Crystal record: Ta3Mn8Hg (P3m1)

This crystal was built from Ta3Mn8Zn (P3m1; itself a constructed crystal) by replacing Zn by Hg.

How was it computed?
We optimised the atoms and lattice with plane-wave PBEsol in our DFT code, keeping the symmetry. For comparison we relaxed it with the machine-learned potential MACE-MPA-0.

Computing times, on virtual CPUs of a shared AMD EPYC server
Method | k-points | One run
PBEsol (our DFT code) | 8×8×4 | 2.2 min on 1 CPU
MACE-MPA-0 | n/a | under 1 s on 1 CPU
PBEsol+DMFT (w2dynamics) | 8×8×4 | not given
One run is the wall time to compute the 12-atom cell from scratch, at fixed geometry with those k-points, plus any analysis of its bands, orbitals and charges, which differs between methods. DMFT's k-points and times are for primitive cells, which can have fewer atoms, and one run covers its bands and all the iterations of its loop.

The formation energy's elemental references include antiferromagnetic fcc Mn. The density of states is a broadened average over interpolated bands, and can be 20% or more from the value at the Fermi level itself. Bulk Ta3Mn8Hg was computed with parallel spins. At its relaxed geometry under PBEsol, the lower of two antiparallel starts ends within 15 meV per magnetic atom, so the true order is left open.

What does the calculation predict?
Formation energy (eV/atom): PBEsol gives −0.149, MACE-MPA-0 gives −0.101
Spin moment per atom (μB): PBEsol gives 0.07
Volume per atom (Å³): PBEsol gives 12.72, MACE-MPA-0 gives 13.33
Bulk modulus (GPa): MACE-MPA-0 gives 194
Density of states within 0.4 eV of E_F (states/eV per atom): PBEsol gives 1.18

It has no band gap in PBEsol, and the states at the Fermi level are mainly Mn d. r2SCAN in the program VASP has no result, as it failed a test of convergence. The hybrid HSE06 in our DFT code has no result, as its electronic state failed the program's own checks. Dynamical mean-field theory (PBEsol+DMFT in w2dynamics; U = 6 eV and J = 0.76 eV on Mn d) describes the paramagnet at 600 K. Such results depend on U and J. The paramagnet is a Fermi liquid. It has a mass enhancement of 1.6 and unscreened d moments of up to 0.7 μB.

What is known of its stability?
At 0 K, MACE-MPA-0 finds no imaginary vibration in a supercell of 48 atoms.

Where are the atoms?
Trigonal, P3m1 (No. 156), with a = 4.739 Å, c = 7.845 Å
Mn 1c (2/3, 1/3, 0.433), 1c (2/3, 1/3, 0.944), 3d (0.0128, 0.5064, 0.195), 3d (0.3236, 0.1618, 0.688)
Hg 1b (1/3, 2/3, 0.878)
Ta 1a (0, 0, 0.003), 1a (0, 0, 0.376), 1b (1/3, 2/3, 0.514)